Relaxed structures: Ir(001) on VN(110) (rock salt structure)

The metal film is strained to fit the substrate, and the learned potential PET-MAD placed it. DFT then relaxed the substrate's upper half and the film's two nearest planes, with the rest of the film rigid.

The substrate's slab alone (36 N and 36 V atoms), relaxed in r2SCAN+rVV10:
72
Lattice="5.788 0 0 0 12.2782 0 0 0 26.1574" pbc="T T F"
N 1.452 0.001 5.5
N 4.346 0.001 5.5
N 1.452 4.094 5.5
N 4.346 4.094 5.5
N 1.452 8.187 5.5
N 4.346 8.187 5.5
V 1.451 2.047 5.753
V 4.345 2.047 5.753
V 1.451 6.14 5.753
V 4.345 6.14 5.753
V 1.451 10.233 5.753
V 4.345 10.233 5.753
V 0.008 4.089 6.801
V 2.902 4.089 6.801
V 0.008 8.182 6.801
V 2.902 8.182 6.801
V 0.008 12.275 6.801
V 2.902 12.275 6.801
N 0.003 2.043 6.971
N 2.897 2.043 6.971
N 0.003 6.136 6.971
N 2.897 6.136 6.971
N 0.003 10.228 6.971
N 2.897 10.228 6.971
N 1.447 0 8.432
N 4.341 0 8.432
V 1.447 2.046 8.432
V 4.341 2.046 8.432
N 1.447 4.093 8.432
N 4.341 4.093 8.432
V 1.447 6.139 8.432
V 4.341 6.139 8.432
N 1.447 8.185 8.432
N 4.341 8.185 8.432
V 1.447 10.232 8.432
V 4.341 10.232 8.432
V 0.002 0.129 9.789
V 2.895 4.169 9.79
V 0.003 4.265 9.787
V 5.785 8.074 9.814
V 2.893 8.34 9.8
V 2.894 12.159 9.804
N 2.894 2.029 9.858
N 0 2.137 9.876
N 2.893 6.195 9.919
N 5.786 6.161 9.911
N 0.001 10.225 9.893
N 2.895 10.247 9.913
N 1.451 4.105 11.296
N 4.335 4.105 11.296
N 1.448 8.197 11.319
N 4.336 8.197 11.318
N 1.431 12.266 11.292
N 4.357 12.266 11.288
V 1.385 2.027 11.437
V 4.399 2.034 11.438
V 1.483 6.18 11.543
V 4.299 6.171 11.542
V 1.416 10.242 11.563
V 4.378 10.235 11.564
V 2.896 0.021 12.51
V 2.889 3.961 12.519
V 0.001 4.171 12.516
V 5.783 0.34 12.556
V 5.784 7.991 12.553
V 2.894 8.453 12.559
N 0 10.231 12.736
N 2.892 2.053 12.769
N 2.893 6.09 12.758
N 5.787 2.232 12.881
N 5.786 6.094 12.884
N 2.895 10.369 12.887

The substrate's slab alone (36 N and 36 V atoms), relaxed in r2SCAN+rVV10:
72
Lattice="5.788 0 0 0 12.2782 0 0 0 26.1574" pbc="T T F"
N 1.452 0.001 5.5
N 4.346 0.001 5.5
N 1.452 4.094 5.5
N 4.346 4.094 5.5
N 1.452 8.187 5.5
N 4.346 8.187 5.5
V 1.451 2.047 5.753
V 4.345 2.047 5.753
V 1.451 6.14 5.753
V 4.345 6.14 5.753
V 1.451 10.233 5.753
V 4.345 10.233 5.753
V 0.008 4.089 6.801
V 2.902 4.089 6.801
V 0.008 8.182 6.801
V 2.902 8.182 6.801
V 0.008 12.275 6.801
V 2.902 12.275 6.801
N 0.003 2.043 6.971
N 2.897 2.043 6.971
N 0.003 6.136 6.971
N 2.897 6.136 6.971
N 0.003 10.228 6.971
N 2.897 10.228 6.971
N 1.447 0 8.432
N 4.341 0 8.432
V 1.447 2.046 8.432
V 4.341 2.046 8.432
N 1.447 4.093 8.432
N 4.341 4.093 8.432
V 1.447 6.139 8.432
V 4.341 6.139 8.432
N 1.447 8.185 8.432
N 4.341 8.185 8.432
V 1.447 10.232 8.432
V 4.341 10.232 8.432
V 0.002 4.084 9.807
V 2.896 4.084 9.807
V 0.002 8.177 9.807
V 2.896 8.177 9.807
V 0.002 12.27 9.807
V 2.896 12.27 9.807
N 2.893 2.04 9.897
N 5.787 2.04 9.897
N 2.893 6.133 9.897
N 5.787 6.133 9.897
N 2.893 10.226 9.897
N 5.787 10.226 9.897
N 1.446 4.088 11.312
N 4.34 4.088 11.312
N 1.446 8.181 11.312
N 4.34 8.181 11.312
N 1.446 12.273 11.312
N 4.34 12.273 11.312
V 1.443 2.042 11.508
V 4.337 2.042 11.508
V 1.443 6.135 11.508
V 4.337 6.135 11.508
V 1.443 10.228 11.508
V 4.337 10.228 11.508
V 2.892 4.089 12.535
V 5.786 4.089 12.535
V 2.892 8.182 12.535
V 5.786 8.182 12.535
V 2.892 12.275 12.535
V 5.786 12.275 12.535
N 2.892 2.043 12.807
N 5.786 2.043 12.807
N 2.892 6.136 12.807
N 5.786 6.136 12.807
N 2.892 10.229 12.807
N 5.786 10.229 12.807

The strained film alone (40 Ir atoms), relaxed in r2SCAN+rVV10:
40
Lattice="5.788 0 0 0 12.2782 0 0 0 26.1574" pbc="T T F"
Ir 1.899 0.911 15.062
Ir 4.215 2.139 15.062
Ir 0.742 3.367 15.062
Ir 3.057 4.594 15.062
Ir 5.372 5.822 15.062
Ir 1.899 7.05 15.062
Ir 4.215 8.278 15.062
Ir 0.742 9.506 15.062
Ir 3.057 10.733 15.062
Ir 5.372 11.961 15.062
Ir 3.637 0.297 16.924
Ir 0.164 1.525 16.924
Ir 2.479 2.753 16.924
Ir 4.794 3.981 16.924
Ir 1.322 5.209 16.924
Ir 3.637 6.436 16.924
Ir 0.164 7.664 16.924
Ir 2.479 8.892 16.924
Ir 4.794 10.12 16.924
Ir 1.322 11.348 16.924
Ir 1.9 0.912 18.885
Ir 4.216 2.14 18.885
Ir 0.743 3.368 18.885
Ir 3.058 4.596 18.885
Ir 5.373 5.823 18.885
Ir 1.9 7.051 18.885
Ir 4.216 8.279 18.885
Ir 0.743 9.507 18.885
Ir 3.058 10.735 18.885
Ir 5.373 11.962 18.885
Ir 3.637 0.298 20.803
Ir 0.164 1.526 20.803
Ir 2.479 2.754 20.803
Ir 4.794 3.982 20.803
Ir 1.322 5.209 20.803
Ir 3.637 6.437 20.803
Ir 0.164 7.665 20.803
Ir 2.479 8.893 20.803
Ir 4.794 10.121 20.803
Ir 1.322 11.349 20.803
